Relaxed structures: Pnma PbCl2(101) on P42/mnm TiO2(100)

1 cell of PbCl2(101) on 4 of TiO2(100), with [010] along [010]; the film is strained by +1.4% and +0.2% in the plane and −0.9% along its normal. The learned potential PET-MAD placed the film on the substrate, for up to three pairs of terminations. DFT then relaxed up to 6 Å on each side of the interface, with the rest of the substrate held and the rest of the film rigid, and the same atoms of each slab alone.

The interface (32 Cl, 64 O, 16 Pb and 32 Ti atoms), relaxed in r2SCAN+rVV10:
144
Lattice="0 4.5875 0 -11.8296 0 0 0 0 56" pbc="T T F"
O -8.874 1.715 7.117
O -5.917 1.715 7.117
O -2.959 1.715 7.117
O -0.002 1.715 7.117
Ti -10.354 2.211 8.091
Ti -7.397 2.211 8.091
Ti -4.44 2.211 8.091
Ti -1.482 2.211 8.091
O -11.827 3.413 8.873
O -8.87 3.413 8.873
O -5.912 3.413 8.873
O -2.955 3.413 8.873
O -10.35 1.005 9.46
O -7.393 1.005 9.46
O -4.435 1.005 9.46
O -1.478 1.005 9.46
Ti -8.882 4.555 10.333
Ti -5.925 4.555 10.333
Ti -2.967 4.555 10.333
Ti -0.01 4.555 10.333
O -10.352 3.74 11.228
O -7.394 3.74 11.228
O -4.437 3.74 11.228
O -1.479 3.74 11.228
O -8.872 1.45 11.742
O -5.914 1.45 11.742
O -2.957 1.45 11.742
O 0 1.45 11.742
Ti -10.351 2.294 12.647
Ti -7.394 2.294 12.647
Ti -4.436 2.294 12.647
Ti -1.479 2.294 12.647
O -8.872 3.192 13.545
O -5.915 3.192 13.545
O -2.957 3.192 13.545
O 0 3.192 13.545
O -10.351 0.898 14.043
O -7.394 0.898 14.043
O -4.436 0.898 14.043
O -1.479 0.898 14.043
Ti -8.872 0 14.94
Ti -5.915 0 14.94
Ti -2.957 0 14.94
Ti 0 0 14.94
O -10.351 3.689 15.838
O -7.394 3.689 15.838
O -4.436 3.689 15.838
O -1.479 3.689 15.838
O -8.872 1.396 16.336
O -5.915 1.396 16.336
O -2.957 1.396 16.336
O 0 1.396 16.336
Ti -10.351 2.294 17.234
Ti -7.394 2.294 17.234
Ti -4.436 2.294 17.234
Ti -1.479 2.294 17.234
O -8.872 3.192 18.132
O -5.915 3.192 18.132
O -2.957 3.192 18.132
O 0 3.192 18.132
O -10.351 0.898 18.63
O -7.394 0.898 18.63
O -4.436 0.898 18.63
O -1.479 0.898 18.63
Ti -8.872 0 19.528
Ti -5.915 0 19.528
Ti -2.957 0 19.528
Ti 0 0 19.528
O -10.351 3.724 20.413
O -7.393 3.731 20.431
O -4.437 3.732 20.432
O -1.48 3.719 20.417
O -8.852 1.433 20.939
O -0.007 1.415 20.931
O -5.91 1.437 20.986
O -2.974 1.429 20.958
Ti -10.326 2.248 21.781
Ti -1.505 2.252 21.79
Ti -7.357 2.29 21.894
Ti -4.469 2.291 21.916
O -11.821 3.296 22.637
O -8.892 3.301 22.691
O -5.924 3.309 22.746
O -2.938 3.309 22.691
O -10.347 1.106 23.249
O -7.424 1.078 23.321
O -4.417 1.087 23.343
O -1.476 1.106 23.283
Ti -0.005 4.541 23.933
Ti -8.87 4.498 24.063
Ti -2.937 4.476 24.1
Ti -5.904 4.565 24.258
O -4.396 3.842 24.99
O -7.459 3.875 25.042
O -1.401 3.925 25
O -10.4 4.059 25.06
Cl -5.987 1.456 26.303
Cl -1.56 1.433 27.285
Pb -11.692 3.68 27.288
Cl -9.768 1.407 28.049
Pb -6.792 3.922 28.025
Cl -4.071 3.731 28.141
Pb -3.293 1.434 29.819
Cl -6.195 1.435 29.897
Cl -0.487 3.734 30.004
Cl -8.764 3.73 30.557
Pb -10.477 1.424 30.928
Cl -3.958 3.721 31.561
Cl -1.475 1.437 32.278
Pb -6.664 3.718 32.844
Cl -8.428 1.43 33.146
Cl -11.06 3.723 33.698
Cl -4.959 1.422 33.94
Pb -2.07 3.734 33.946
Pb -10.271 1.429 35.581
Cl -7.388 3.742 35.591
Cl -1.286 1.438 35.833
Cl -3.915 3.726 36.381
Pb -5.677 1.446 36.686
Cl -10.866 3.726 37.25
Cl -8.441 1.437 38.029
Pb -1.8 3.718 38.595
Cl -3.564 1.43 38.897
Cl -6.196 3.723 39.449
Cl -0.094 1.422 39.691
Pb -9.035 3.734 39.697
Pb -5.406 1.429 41.332
Cl -2.523 3.742 41.342
Cl -8.252 1.438 41.584
Cl -10.88 3.726 42.132
Pb -0.813 1.446 42.437
Cl -6.001 3.726 43.001
Cl -3.565 1.438 43.732
Pb -8.799 3.728 44.283
Cl -10.444 1.433 44.664
Cl -1.285 3.733 45.15
Cl -6.878 1.437 45.469
Pb -4.045 3.73 45.511
Cl -9.33 3.731 47.119
Pb -0.581 1.412 47.245
Cl -3.302 1.433 47.251
Pb -7.551 1.429 48.008
Cl -5.888 3.728 48.222
Cl -0.728 3.718 48.855

The strained slab of Pnma PbCl2(101) alone (32 Cl and 16 Pb atoms), relaxed in r2SCAN+rVV10:
48
Lattice="0 4.5875 0 -11.8296 0 0 0 0 35.84" pbc="T T F"
Cl -6.753 1.44 6.708
Cl -1.612 1.449 7.324
Pb -11.769 3.875 7.538
Cl -4.186 3.725 8.315
Pb -6.908 3.756 8.32
Cl -9.986 1.404 8.437
Pb -3.45 1.425 10.05
Cl -0.615 3.738 10.08
Cl -6.21 1.424 10.415
Cl -8.882 3.72 10.891
Pb -10.528 1.426 11.268
Cl -3.93 3.721 11.826
Cl -1.487 1.434 12.554
Pb -6.676 3.715 13.121
Cl -8.441 1.426 13.422
Cl -11.072 3.72 13.975
Cl -4.971 1.419 14.217
Pb -2.082 3.73 14.222
Pb -10.283 1.426 15.858
Cl -7.4 3.739 15.868
Cl -1.298 1.434 16.11
Cl -3.927 3.722 16.658
Pb -5.689 1.442 16.962
Cl -10.878 3.723 17.526
Cl -8.453 1.434 18.305
Pb -1.812 3.715 18.872
Cl -3.576 1.426 19.173
Cl -6.208 3.72 19.726
Cl -0.106 1.419 19.968
Pb -9.047 3.73 19.973
Pb -5.418 1.426 21.609
Cl -2.536 3.739 21.619
Cl -8.264 1.434 21.86
Cl -10.892 3.722 22.409
Pb -0.825 1.442 22.713
Cl -6.013 3.723 23.278
Cl -3.577 1.435 24.009
Pb -8.811 3.724 24.559
Cl -10.456 1.43 24.941
Cl -1.297 3.73 25.427
Cl -6.89 1.434 25.746
Pb -4.057 3.726 25.787
Cl -9.342 3.727 27.395
Cl -3.314 1.43 27.528
Pb -0.593 1.408 27.521
Pb -7.563 1.425 28.285
Cl -5.9 3.724 28.498
Cl -0.74 3.714 29.132
